Relaxed structures from a DFT study of an N vacancy near the interface of Al2O3 on GaN(0001)

They can include metastable forms and reference structures, such as a clean host or a free molecule. Learned potentials proposed many of the starting structures, and made any amorphous part.

A periodic cell (Al104Ga150H8N149O158, charge +3), relaxed in HSE06:
569
Lattice="11.037 11.47 0 -11.92 11.47 0 -0.3313 -0.3754 23.6772" pbc="T T T"
N -3.624 5.5 0.042
N 0.787 10.087 0.04
N 0.351 21.572 0.041
N 2.525 4.013 0.069
N -0.531 4.786 0.123
N -3.181 13.931 0.104
N 8.294 13.931 0.115
N 2.081 15.472 0.072
N -0.964 16.258 0.106
N 0.331 1.696 0.194
N 4.726 6.277 0.191
N -4.526 8.559 0.152
N 6.96 8.579 0.16
N -7.582 9.37 0.181
N 3.9 9.367 0.189
N -5.387 11.649 0.239
N 6.093 11.655 0.233
N -0.114 13.163 0.198
N 4.3 17.739 0.163
N 1.667 7.067 0.258
N -1.446 7.834 0.294
N -2.328 10.891 0.278
N 9.153 10.896 0.285
N 1.236 18.538 0.257
N -1.869 19.325 0.292
N -4.076 16.986 0.608
Ga -8.934 10.634 0.734
Ga 2.535 10.632 0.736
Ga -6.776 12.948 0.667
Ga 4.708 12.963 0.666
Ga -9.77 13.674 0.692
Ga 1.714 13.664 0.695
Ga -4.597 15.139 0.655
Ga 6.906 15.213 0.668
Ga 3.868 15.943 0.739
Ga -1.011 3.016 0.768
Ga 4.296 4.471 0.753
Ga 1.214 5.244 0.792
Ga -1.91 6.005 0.797
Ga -4.93 6.752 0.763
Ga 6.47 6.84 0.797
Ga 3.447 7.59 0.821
Ga 0.324 8.361 0.831
Ga -5.818 9.827 0.821
Ga 5.652 9.858 0.824
Ga -0.518 11.336 0.791
Ga -3.621 12.191 0.846
Ga 7.854 12.211 0.848
Ga -1.445 14.482 0.767
Ga 0.797 16.712 0.789
Ga -2.244 17.515 0.807
Ga 3.041 19.047 0.811
Ga -0.085 19.849 0.831
Ga -0.956 22.821 0.797
Ga -2.805 9.083 0.877
Ga 8.685 9.103 0.889
N 2.106 2.209 2.67
N -0.982 2.977 2.721
N 4.302 4.494 2.729
N 1.221 5.266 2.741
N -4.954 6.79 2.728
N -8.943 10.625 2.704
N 2.535 10.626 2.708
N -0.529 11.378 2.739
N 10.949 11.381 2.742
N -6.748 12.907 2.668
N 4.736 12.921 2.662
N 1.665 13.674 2.672
N -1.424 14.449 2.73
N -4.55 15.114 2.727
N 6.95 15.203 2.672
N 3.863 15.966 2.706
N 0.788 16.733 2.742
Ga -4.087 16.956 2.68
N -1.872 6.016 2.75
N 6.48 6.833 2.809
N 3.419 7.57 2.766
N 0.341 8.336 2.769
N -2.763 9.09 2.803
N 8.72 9.095 2.82
N -5.837 9.857 2.762
N 5.641 9.869 2.768
N -3.631 12.153 2.78
N 7.843 12.167 2.778
N -2.256 17.503 2.816
N 2.991 19.037 2.753
N -0.089 19.809 2.773
Ga -8.505 12.406 3.33
Ga 2.988 12.409 3.336
Ga -6.31 14.67 3.331
Ga 5.197 14.694 3.324
Ga 2.117 15.444 3.347
Ga 0.345 1.708 3.354
Ga 2.531 3.979 3.359
Ga -0.547 4.754 3.382
Ga -3.644 5.502 3.354
Ga 4.728 6.278 3.361
Ga 1.649 7.047 3.385
Ga -1.431 7.801 3.384
Ga -4.528 8.567 3.399
Ga 6.952 8.601 3.408
Ga -7.614 9.36 3.365
Ga 3.859 9.367 3.367
Ga 0.791 10.113 3.397
Ga -2.296 10.871 3.387
Ga 9.177 10.901 3.397
Ga -5.417 11.651 3.358
Ga 6.061 11.677 3.358
Ga -0.084 13.163 3.354
Ga -3.184 13.93 3.369
Ga 8.28 13.965 3.365
Ga -0.958 16.211 3.388
Ga 4.32 17.746 3.35
Ga 1.235 18.517 3.384
Ga -1.855 19.296 3.392
Ga 0.354 21.596 3.391
N 0.341 1.699 5.315
N 2.535 3.987 5.323
N -0.541 4.75 5.337
N -3.634 5.518 5.309
N 4.726 6.284 5.326
N 1.639 7.04 5.338
N -1.424 7.803 5.337
N -4.517 8.589 5.344
N -7.618 9.36 5.32
N 3.866 9.357 5.328
N 0.783 10.104 5.345
N -2.283 10.866 5.341
N 9.182 10.885 5.349
N -5.404 11.657 5.319
N 6.077 11.677 5.311
N -8.516 12.407 5.296
N 2.982 12.405 5.3
N -0.096 13.163 5.319
N -3.158 13.927 5.337
N 8.297 13.945 5.323
N -6.306 14.694 5.305
N 5.204 14.7 5.288
N 2.113 15.441 5.312
N 4.315 17.762 5.307
N 1.217 18.512 5.343
N 0.341 21.595 5.338
N 6.974 8.625 5.359
N -0.958 16.199 5.354
N -1.856 19.306 5.354
Ga -4.949 6.793 5.95
Ga 4.737 12.938 5.949
Ga 3.889 15.971 5.926
Ga -0.091 -0.067 5.996
Ga 2.087 2.205 5.978
Ga -0.977 2.97 5.979
Ga -4.072 3.743 5.951
Ga 4.281 4.494 5.961
Ga 1.206 5.258 5.993
Ga -1.875 6.021 5.966
Ga -8.035 7.569 5.951
Ga 3.354 7.597 5.967
Ga 0.322 8.325 5.991
Ga -2.737 9.074 5.976
Ga 8.752 9.127 6.012
Ga -5.848 9.857 5.96
Ga 5.603 9.946 5.971
Ga -8.935 10.629 5.976
Ga 2.534 10.639 5.978
Ga -0.523 11.379 5.999
Ga -3.621 12.076 5.975
Ga 7.849 12.17 5.965
Ga -6.779 12.862 5.959
Ga 1.668 13.663 5.978
Ga -1.387 14.411 6.017
Ga 0.861 16.719 6
Ga -0.041 19.84 5.999
Ga 6.234 7.081 6.074
Ga -4.612 14.824 6.072
Ga -1.916 17.607 6.106
N 2.095 2.201 7.935
N -0.962 2.955 7.937
N -4.067 3.741 7.899
N 4.306 4.513 7.887
N -1.874 6.021 7.915
N -4.94 6.814 7.893
N 6.535 6.82 7.898
N -8.053 7.572 7.897
N 3.424 7.576 7.906
N 0.344 8.313 7.941
N -2.717 9.09 7.924
N -5.849 9.883 7.904
N 5.631 9.884 7.907
N -8.947 10.627 7.92
N 2.53 10.63 7.924
N -11.994 11.376 7.947
N -3.63 12.138 7.918
N 7.853 12.143 7.913
N -6.745 12.921 7.896
N 4.73 12.923 7.894
N 1.654 13.669 7.936
N -4.509 15.209 7.901
N 3.87 15.981 7.868
N -2.303 17.494 7.931
N -0.095 19.783 7.942
N -3.153 20.567 7.943
N 1.213 5.262 7.96
N -0.518 11.374 7.952
N -1.395 14.418 7.958
N 0.775 16.73 7.961
Ga -2.743 2.462 8.545
Ga -6.708 6.298 8.493
Ga 4.731 6.291 8.53
Ga -4.503 8.612 8.52
Ga -7.615 9.36 8.544
Ga -6.325 14.697 8.539
Ga 5.195 14.707 8.509
Ga 0.34 1.675 8.63
Ga 2.549 3.977 8.556
Ga -0.582 4.75 8.586
Ga -3.637 5.528 8.561
Ga 1.662 7.056 8.589
Ga -1.418 7.784 8.59
Ga 6.987 8.66 8.556
Ga 3.856 9.374 8.553
Ga -10.686 10.094 8.625
Ga 0.789 10.079 8.623
Ga -2.279 10.866 8.593
Ga 9.198 10.904 8.594
Ga -5.414 11.662 8.571
Ga 6.072 11.689 8.56
Ga -8.509 12.396 8.588
Ga 2.983 12.402 8.592
Ga -3.154 13.896 8.573
Ga 2.141 15.44 8.554
Ga -0.988 16.193 8.622
Ga -4.078 17.003 8.557
Ga 1.245 18.529 8.587
Ga -1.845 19.298 8.63
Ga -0.076 13.123 8.651
N -6.696 6.315 10.412
N 4.786 6.324 10.428
N -4.491 8.667 10.447
N -6.289 14.727 10.439
N 5.191 14.723 10.431
N -2.736 2.46 10.477
N 2.602 3.979 10.507
N -3.663 5.532 10.52
N -1.409 7.752 10.538
N 6.99 8.674 10.463
N -7.627 9.372 10.478
N 3.855 9.383 10.481
N -2.262 10.885 10.534
N 9.221 10.893 10.531
N -5.438 11.72 10.512
N 6.054 11.722 10.495
N -8.523 12.393 10.532
N 2.958 12.397 10.542
N -3.176 13.927 10.482
N 2.16 15.442 10.505
N -4.105 17.01 10.497
N 0.34 1.639 10.616
N -0.602 4.746 10.555
N 1.702 7.029 10.564
N -10.678 10.021 10.579
N 0.803 10.015 10.582
N -0.091 13.1 10.638
N -1.041 16.215 10.566
N 1.258 18.501 10.558
N -1.849 19.229 10.554
Ga 1.219 5.217 11.016
Ga -4.525 15.192 11.049
Ga 0.797 16.689 11.012
Ga -4.087 3.72 11.06
Ga 4.371 4.557 11.09
Ga -4.964 6.867 11.071
Ga 6.513 6.879 11.092
Ga -7.981 7.582 11.09
Ga 3.487 7.602 11.095
Ga -2.707 9.102 11.1
Ga 8.777 9.126 11.114
Ga -5.849 9.914 11.07
Ga 5.627 9.94 11.074
Ga 3.94 16.023 11.078
Ga 2.117 2.21 11.188
Ga -1.005 2.934 11.152
Ga -8.937 10.608 11.211
Ga 2.535 10.617 11.221
Ga -3.642 12.136 11.18
Ga 7.841 12.154 11.18
Ga -6.784 12.988 11.177
Ga 4.713 12.988 11.165
Ga 1.688 13.683 11.224
Ga -1.436 14.391 11.16
Ga -1.945 6.021 11.281
Ga 0.335 8.233 11.261
Ga -11.984 11.281 11.304
Ga -0.508 11.259 11.316
Ga -2.382 17.496 11.283
Ga -0.091 19.712 11.268
H -3.607 12.122 12.717
H 7.88 12.101 12.718
O 1.1 5.022 12.841
O -4.889 7.377 12.832
O 6.602 7.413 12.842
O 0.674 16.508 12.832
O -7.591 7.487 12.887
O 3.911 7.541 12.883
O -2.403 8.95 12.922
O -6.156 9.977 12.88
O 5.336 10.037 12.88
O 4.386 13.351 12.945
O -7.174 13.451 12.929
O -4.603 14.838 12.855
O 6.874 14.828 12.877
O 4.315 16.216 12.924
O -7.122 16.276 12.915
O -2.827 20.45 12.931
O 1.828 2.432 13.015
O -1.078 3.008 13.086
O -2.436 6.129 13.138
O -0.245 10.688 13.104
O -8.918 10.828 13.085
O 2.552 10.832 13.099
O 1.403 13.944 13.059
O -1.522 14.472 13.075
O -2.884 17.618 13.121
O -0.678 22.2 13.097
O 0.226 7.835 13.154
O -0.2 19.331 13.162
Al -3.335 7.663 13.671
Al -6.313 14.785 13.735
Al -3.759 19.162 13.676
Al 0.527 3.577 13.79
Al -6.178 8.364 13.81
Al 5.31 8.434 13.815
Al 5.157 14.744 13.752
Al 0.067 15.072 13.789
Al -2.753 2.911 13.895
Al 4.066 6.107 13.904
Al 0.852 6.375 13.943
Al 4.165 10.956 13.944
Al -3.202 14.356 13.878
Al 3.595 17.522 13.92
Al 0.416 17.856 13.936
Al -7.323 10.86 13.952
Al -0.909 9.179 14.081
Al -1.333 20.697 14.079
Al 1.134 11.085 14.33
Al -10.339 11.154 14.312
Al -9.038 13.842 14.458
Al 2.372 13.857 14.564
O 2.462 6.199 14.732
O -3.246 12.788 14.744
O -4.518 8.614 14.849
O 8.224 12.811 14.765
O -0.719 16.696 14.795
O 1.997 17.663 14.765
O -0.265 5.247 14.853
Al -2.123 5.74 14.921
O 6.988 8.647 14.852
Al -2.566 17.212 14.9
O -7.23 9.398 14.981
O 4.275 9.466 14.972
O -6.38 11.933 14.981
O 5.109 11.959 15.038
O -7.786 15.044 14.962
O 3.67 15.032 15.009
O -6.386 6.846 15.057
O 5.094 6.899 15.067
O -1.849 7.625 15.105
O -2.944 15.498 15.145
O -2.261 19.103 15.089
O 0.441 0.789 15.211
O -2.508 4.035 15.182
O 0.698 9.56 15.237
O -2.04 10.233 15.21
O 9.468 10.275 15.232
O -8.855 12.199 15.192
O -0.002 12.22 15.194
O 2.622 12.199 15.222
O -5.238 14.425 15.181
O 6.215 14.455 15.232
O 0.279 21.104 15.226
O 1.412 3.133 15.32
Al -1.761 11.951 15.366
Al 9.726 12.007 15.39
O 0.883 14.609 15.376
Al -4.887 12.625 15.568
Al 6.598 12.657 15.608
O -4.381 17.425 15.648
O -3.936 5.957 15.683
Al -3.524 9.638 15.928
Al 7.988 9.657 15.942
Al -4.983 7.323 16.13
Al 6.526 7.345 16.119
Al -4.455 15.686 16.234
Al -4.017 4.237 16.289
Al 2.48 6.529 16.468
O -4.228 11.092 16.541
Al -7.409 12.306 16.478
Al 4.077 12.317 16.517
Al 1.986 17.951 16.516
Al 0.661 2.045 16.634
O 7.273 11.101 16.567
Al -0.569 16.488 16.588
Al -0.108 5.174 16.653
Al -7.415 9.149 16.67
Al 4.111 9.192 16.659
Al 0.178 13.411 16.651
Al -7.631 15.421 16.675
Al 3.908 15.417 16.736
O -1.126 1.554 16.823
O 0.769 6.681 16.796
O 2.664 8.226 16.843
O -1.589 12.884 16.842
O -8.906 8.212 16.854
Al 0.955 8.933 16.877
O -2.161 17.278 16.899
O 0.316 17.917 16.898
Al 0.548 20.594 16.881
O -1.717 5.852 16.983
Al -1.898 7.627 17.027
Al -2.279 19.071 17.004
O -3.537 8.289 17.088
O -3.921 19.752 17.071
O -5.772 12.905 17.177
O 5.726 12.919 17.226
O -8.108 13.831 17.267
O 3.371 13.827 17.298
O -6.035 15.976 17.264
O 3.195 5.209 17.39
O -6.168 8.041 17.355
O 5.369 8.086 17.358
O -0.749 8.901 17.447
O 5.479 15.989 17.377
O 2.793 16.673 17.423
O -1.133 20.362 17.424
O 0.138 3.666 17.502
O -7.508 10.753 17.452
O 4.007 10.766 17.487
O -0.478 15.002 17.516
O -3.415 15.275 17.722
O -2.969 3.847 17.774
Al -1.97 2.46 18.037
Al -2.359 13.915 18.01
Al -4.781 11.833 18.058
Al 6.701 11.819 18.085
O -10.394 12.917 18.15
O 1.063 12.857 18.14
O 1.535 9.798 18.46
O -9.933 9.873 18.473
Al -2.82 16.817 18.588
Al -2.421 5.375 18.712
O -3.436 12.653 18.744
O 8.056 12.639 18.758
Al -8.663 13.784 18.939
O -2.228 18.634 18.95
O -1.804 7.225 19.032
Al 2.842 13.779 18.983
Al -6.077 16.103 19.041
Al -6.421 7.679 19.073
Al 5.082 7.692 19.06
Al -1.214 9.308 19.126
Al -1.614 20.828 19.081
O -5.581 10.802 19.241
Al 1.089 11.408 19.189
Al -10.376 11.471 19.21
Al 5.44 16.11 19.202
O 5.927 10.769 19.268
O -0.638 11.02 19.32
O -1.065 22.536 19.282
Al 0.318 3.499 19.367
O 2.154 3.691 19.395
Al 2.929 5.333 19.374
O -6.843 6.014 19.436
O 4.657 6.013 19.375
O 1.655 6.638 19.445
O -7.749 8.818 19.425
O -2.803 10.129 19.387
O 8.709 10.113 19.377
Al 4.104 10.648 19.376
Al -7.395 10.654 19.351
Al -0.144 14.919 19.386
O 1.677 15.141 19.364
Al 2.476 16.785 19.375
O -0.924 2.236 19.475
O -0.778 4.973 19.464
O 3.755 8.809 19.455
O -1.388 13.668 19.51
O -1.24 16.404 19.467
O -4.428 16.699 19.531
O 1.216 18.113 19.459
O -8.528 12.08 19.601
O 2.948 12.055 19.607
Al 1.484 19.918 19.643
O -3.953 5.204 19.714
Al 1.937 8.442 19.656
Al -2.073 11.966 19.676
Al 9.431 12.001 19.69
O 4.352 14.746 19.678
O -7.104 14.776 19.659
Al -0.22 6.677 19.845
Al -0.652 18.131 19.788
O -5 8.109 19.947
Al -4.381 9.698 19.873
Al 7.139 9.663 19.868
O 6.512 8.07 19.96
O 0.102 8.5 20.101
O -0.354 19.975 20.059
O -10.347 11.199 21.136
O 1.141 11.164 21.133
O 0.536 3.637 21.31
O 3.087 5.142 21.305
O -7.512 10.625 21.322
O 3.982 10.621 21.337
O -5.193 13.59 21.336
O 0.073 15.086 21.317
Al -4.316 16.621 21.304
O 2.588 16.605 21.304
O -2.618 12.111 21.414
O 8.884 12.109 21.417
O 6.283 13.56 21.352
O 2.034 8.631 21.478
O -9.461 8.655 21.464
O 2.95 13.748 21.547
O -8.498 13.764 21.55
Al -6.686 14.435 21.522
Al 4.789 14.414 21.55
O 5.354 16.241 21.538
O -1.154 17.799 21.541
O -2.525 3.858 21.589
Al -3.887 5.133 21.65
O -0.709 6.32 21.577
O 7.271 9.725 21.64
O -4.256 9.766 21.644
O -3.021 15.392 21.597
O -6.044 16.278 21.612
O -3.476 6.923 21.733
O -6.665 7.645 21.746
Al -8.755 11.934 21.668
Al 2.714 11.919 21.665
Al 2.241 3.651 21.839
O 4.836 7.638 21.762
O -1.463 9.262 21.753
Al 0.468 9.581 21.762
O -3.919 18.308 21.78
O -1.888 20.727 21.761
Al 0.031 21.072 21.767
Al -0.879 4.519 21.913
Al -4.863 8.073 21.887
Al 6.626 8.057 21.897
Al -3.587 13.607 21.891
Al 7.894 13.612 21.907
Al 1.783 15.107 21.851
Al -1.325 16.008 21.885
Al 4.499 5.9 22.008
Al -7.83 9.005 21.997
Al 3.657 9.001 22.003
Al 4.026 17.366 21.972
Al -1.869 7.528 22.145
Al -2.725 10.478 22.131
Al 8.774 10.482 22.139
Al -2.297 18.996 22.141
H -0.025 1.301 22.853
H 1.332 6.724 22.917
H -5.681 11.234 22.897
H 5.793 11.251 22.891
H -0.468 12.769 22.856
H 0.905 18.192 22.915
N -8.836 11.99 23.649
N 2.643 11.983 23.651
N -6.677 14.338 23.653
N 4.811 14.338 23.651
